Relaxed surfaces of Ag2Al2SeS3 (C2)

Miller indices refer to the conventional cell with roughly a = 12.0 Å, b = 5.8 Å, c = 5.8 Å, beta = 118.1°. A slab's termination, or an adsorbate's site, needn't be the most stable one. Unless it was free, the lattice is the bulk crystal's, which may come from another functional.

A (101) slab (8 Ag, 8 Al, 12 S and 4 Se atoms), relaxed in RPBE with the first 16 atoms held:
32
Lattice="5.8667 0 0 0 15.9022 0 0 0 20.8104" pbc="T T F"
S 4.505 10.345 9.206
Ag 2.947 0.738 9.398
Al 3.044 4.615 9.444
S 4.211 6.597 9.402
Al 3.044 8.578 9.36
Ag 2.947 12.456 9.406
Se 4.693 14.548 9.402
S 4.505 2.849 9.598
S 1.572 4.592 11.212
S 1.278 0.844 11.408
Al 0.111 2.826 11.366
Ag 0.014 6.703 11.412
Se 1.76 8.795 11.408
Ag 0.014 10.888 11.404
Al 0.111 14.765 11.45
S 1.572 12.999 11.604
S 1.71 0.236 7.094
Se 2.139 4.487 7.227
S 1.388 12.392 7.265
S 1.675 8.689 7.563
Ag 0.623 2.444 7.85
Al 0.683 14.457 7.906
Ag 0.268 6.01 7.953
Al 0.576 10.492 8.099
Al 3.509 12.851 12.712
Ag 3.201 1.431 12.857
Al 3.616 8.886 12.904
Ag 3.557 4.997 12.961
S 4.609 14.654 13.247
S 4.322 10.951 13.545
Se 5.072 2.954 13.583
S 4.643 7.205 13.716

A (101) slab with H added as an adsorbate (8 Ag, 8 Al, 1 H, 12 S and 4 Se atoms, net moment 1 μB), relaxed in RPBE with the first 16 atoms held:
33
Lattice="5.8667 0 0 0 15.9022 0 0 0 20.8104" pbc="T T F"
S 1.71 0.236 5.844
Se 2.139 4.487 5.977
S 1.388 12.392 6.015
S 1.675 8.689 6.313
Ag 0.623 2.444 6.6
Ag 0.268 6.01 6.703
Al 0.683 14.457 6.656
Al 0.576 10.492 6.849
S 4.505 10.345 7.956
Ag 2.947 0.738 8.148
Al 3.044 8.578 8.11
Al 3.044 4.615 8.194
S 4.211 6.597 8.152
Ag 2.947 12.456 8.156
Se 4.693 14.548 8.152
S 4.505 2.849 8.348
S 1.558 4.567 10.001
Se 1.774 8.822 10.147
S 1.241 0.821 10.236
Al 0.002 2.791 10.22
S 1.565 12.97 10.278
Al 0.06 14.726 10.286
Ag 5.786 6.606 10.373
Ag 5.805 10.933 10.385
Ag 3.381 1.014 11.693
Ag 3.255 5.335 11.666
Al 3.586 9.016 11.703
S 4.529 14.666 12.052
Al 2.97 12.973 12.161
Se 4.721 3.127 12.288
S 4.247 11.012 12.382
S 4.565 7.25 12.549
H 2.098 13.162 13.474

A (101) slab with H added as an adsorbate (8 Ag, 8 Al, 1 H, 12 S and 4 Se atoms, net moment 0.3 μB), relaxed in RPBE with the first 16 atoms held:
33
Lattice="5.8667 0 0 0 15.9022 0 0 0 20.8104" pbc="T T F"
S 1.71 0.236 5.844
Se 2.139 4.487 5.977
S 1.388 12.392 6.015
S 1.675 8.689 6.313
Ag 0.623 2.444 6.6
Ag 0.268 6.01 6.703
Al 0.683 14.457 6.656
Al 0.576 10.492 6.849
S 4.505 10.345 7.956
Ag 2.947 0.738 8.148
Al 3.044 8.578 8.11
Al 3.044 4.615 8.194
S 4.211 6.597 8.152
Ag 2.947 12.456 8.156
Se 4.693 14.548 8.152
S 4.505 2.849 8.348
S 1.438 4.676 9.941
S 1.302 0.815 10.185
Al 0.025 2.813 10.219
Se 1.828 8.83 10.209
Al 0.115 14.778 10.242
S 1.495 12.865 10.305
Ag 5.572 6.945 10.376
Ag 5.704 10.802 10.414
Al 3.549 12.754 11.304
Al 3.884 9.037 11.461
Ag 3.091 4.045 11.572
Ag 3.364 1.033 11.684
S 4.568 14.612 12.007
Se 5.084 2.866 12.476
S 4.128 11 12.593
S 4.4 7.244 12.796
H 5.414 7.892 13.422

A (101) slab with H added as an adsorbate (8 Ag, 8 Al, 1 H, 12 S and 4 Se atoms, net moment 1 μB), relaxed in RPBE with the first 16 atoms held:
33
Lattice="5.8667 0 0 0 15.9022 0 0 0 20.8104" pbc="T T F"
S 1.71 0.236 5.844
Se 2.139 4.487 5.977
S 1.388 12.392 6.015
S 1.675 8.689 6.313
Ag 0.623 2.444 6.6
Ag 0.268 6.01 6.703
Al 0.683 14.457 6.656
Al 0.576 10.492 6.849
S 4.505 10.345 7.956
Ag 2.947 0.738 8.148
Al 3.044 8.578 8.11
Al 3.044 4.615 8.194
S 4.211 6.597 8.152
Ag 2.947 12.456 8.156
Se 4.693 14.548 8.152
S 4.505 2.849 8.348
S 1.559 4.564 10.001
H 4.484 12.234 10.098
S 1.254 0.813 10.225
Al 0.01 2.788 10.216
Se 1.802 8.836 10.209
Al 0.08 14.727 10.314
Ag 5.784 6.601 10.384
S 1.537 12.925 10.377
Ag 0.009 10.808 10.902
Al 3.598 12.704 11.371
Ag 3.366 0.987 11.684
Ag 3.287 5.262 11.686
Al 3.583 8.992 11.825
S 4.552 14.635 12.102
Se 4.751 3.066 12.301
S 4.577 7.195 12.581
S 3.993 10.936 12.832

A (101) slab with H added as an adsorbate (8 Ag, 8 Al, 1 H, 12 S and 4 Se atoms, net moment 0.3 μB), relaxed in RPBE with the first 16 atoms held:
33
Lattice="5.8667 0 0 0 15.9022 0 0 0 20.8104" pbc="T T F"
S 1.71 0.236 5.844
Se 2.139 4.487 5.977
S 1.388 12.392 6.015
S 1.675 8.689 6.313
Ag 0.623 2.444 6.6
Ag 0.268 6.01 6.703
Al 0.683 14.457 6.656
Al 0.576 10.492 6.849
S 4.505 10.345 7.956
Ag 2.947 0.738 8.148
Al 3.044 8.578 8.11
Al 3.044 4.615 8.194
S 4.211 6.597 8.152
Ag 2.947 12.456 8.156
Se 4.693 14.548 8.152
S 4.505 2.849 8.348
S 1.496 4.602 9.951
Al 0.074 2.781 10.136
S 1.25 0.78 10.213
Se 1.746 8.902 10.155
S 1.464 12.828 10.308
Al 0.074 14.7 10.273
Ag 5.411 7.135 10.446
Ag 5.525 10.88 10.449
Al 3.56 12.693 11.273
Ag 3.323 0.881 11.627
Ag 2.757 5.769 11.655
Al 3.608 9.011 11.698
H 4.086 3.988 12.141
S 4.551 14.572 12.059
Se 4.967 2.795 12.387
S 4.015 10.98 12.703
S 4.308 7.222 12.792

A (101) slab (8 Ag, 8 Al, 12 S and 4 Se atoms), relaxed in RPBE with the first 16 atoms held:
32
Lattice="5.8667 0 0 0 15.9022 0 0 0 20.8104" pbc="T T F"
S 1.71 0.236 5.844
Se 2.139 4.487 5.977
S 1.388 12.392 6.015
S 1.675 8.689 6.313
Ag 0.623 2.444 6.6
Ag 0.268 6.01 6.703
Al 0.683 14.457 6.656
Al 0.576 10.492 6.849
S 4.505 10.345 7.956
Ag 2.947 0.738 8.148
Al 3.044 8.578 8.11
Al 3.044 4.615 8.194
S 4.211 6.597 8.152
Ag 2.947 12.456 8.156
Se 4.693 14.548 8.152
S 4.505 2.849 8.348
S 1.585 4.591 10.031
Se 1.742 8.768 10.143
S 1.261 0.823 10.166
Al 0.013 2.858 10.237
Al 0.081 14.807 10.248
Ag 5.765 10.781 10.312
S 1.491 12.893 10.29
Ag 5.678 6.511 10.393
Al 3.418 12.807 11.428
Ag 3.183 1.34 11.641
Al 3.542 8.876 11.688
Ag 3.472 4.981 11.822
S 4.534 14.606 12.002
Se 4.995 2.919 12.438
S 4.207 10.939 12.376
S 4.534 7.21 12.596
